Relaxed structures: Si0.125Ge0.875/Si0.84375Ge0.15625 on Si0.5Ge0.5(001)

Each layer is strained to the substrate's lattice, and an alloy is one quasirandom cell.

A superlattice of the two layers (Ge49Si47), relaxed in r2SCAN:
96
Lattice="7.8362 0 0 0 7.8362 0 0 0 33.2348" pbc="T T T"
Si 0.032 0.027 0.735
Ge 3.885 -0.001 0.701
Ge 0.001 3.889 0.714
Ge 3.917 3.917 0.666
Si 1.942 0.007 2.108
Ge 5.896 0.007 2.098
Ge 1.971 3.91 2.125
Ge 5.865 3.91 2.124
Ge 1.987 1.927 3.539
Ge 1.957 5.908 3.51
Ge 5.878 5.883 3.533
Ge 5.848 1.952 3.559
Ge 0.004 1.956 4.955
Si 3.913 1.952 4.956
Ge 0.005 5.88 4.962
Ge 3.913 5.885 4.953
Ge 0 0.007 6.393
Ge 3.918 0.028 6.364
Ge 0.004 3.912 6.388
Ge 3.914 3.891 6.359
Ge 1.968 0.01 7.81
Ge 5.868 0.01 7.809
Ge 1.964 3.909 7.816
Ge 5.873 3.909 7.816
Ge 1.96 5.882 9.231
Ge 5.877 5.886 9.236
Ge 1.983 1.955 9.262
Ge 5.854 1.952 9.267
Ge 0.004 1.927 10.681
Si 3.916 1.954 10.66
Ge 0.004 5.91 10.681
Ge 3.916 5.882 10.66
Si 0.024 0.005 12.101
Ge 3.893 0.029 12.077
Ge 0 3.914 12.078
Ge 3.918 3.89 12.054
Si 1.94 0.009 13.469
Ge 5.898 0.009 13.479
Ge 1.963 3.91 13.495
Ge 5.872 3.91 13.498
Ge 1.975 1.924 14.906
Ge 5.859 1.956 14.94
Ge 1.955 5.912 14.876
Ge 5.88 5.88 14.911
Si 3.907 1.968 16.314
Ge 0.01 5.886 16.344
Ge 3.906 5.869 16.32
Ge 0.009 1.95 16.353
Si 0.002 0 17.745
Ge 3.916 0.033 17.72
Si 0.031 3.919 17.712
Si 3.886 3.888 17.674
Ge 5.867 3.91 19.047
Si 1.941 0.007 19.087
Si 5.895 0.006 19.086
Si 1.969 3.91 19.057
Si 5.879 1.941 20.437
Si 1.957 1.963 20.42
Si 1.984 5.872 20.394
Si 5.852 5.894 20.411
Si 0.003 1.96 21.764
Si 3.915 1.956 21.76
Ge 0.003 5.876 21.764
Si 3.915 5.88 21.763
Si 0.003 0.028 23.124
Si 3.915 0.005 23.105
Si -0.001 3.89 23.119
Si 3.919 3.913 23.099
Si 1.962 0.011 24.449
Si 1.958 3.907 24.442
Si 5.878 3.908 24.443
Si 5.874 0.011 24.45
Si 1.96 1.96 25.8
Si 5.877 1.964 25.805
Si 1.955 5.877 25.753
Si 5.881 5.873 25.758
Si 0.003 1.958 27.149
Si 3.915 1.982 27.13
Ge 0.003 5.879 27.147
Ge 3.915 5.852 27.126
Si 0.001 0.026 28.519
Ge 3.918 0.029 28.518
Si 0.022 3.893 28.503
Si 3.896 3.889 28.504
Si 1.936 0.01 29.872
Si 5.901 0.01 29.875
Si 1.957 3.906 29.858
Ge 5.879 3.905 29.869
Si 5.888 1.927 31.247
Si 1.949 1.957 31.215
Si 1.974 5.878 31.18
Si 5.863 5.907 31.212
Si 3.91 1.947 32.541
Si 3.91 5.887 32.531
Si 0.01 1.93 32.577
Ge 0.01 5.906 32.572
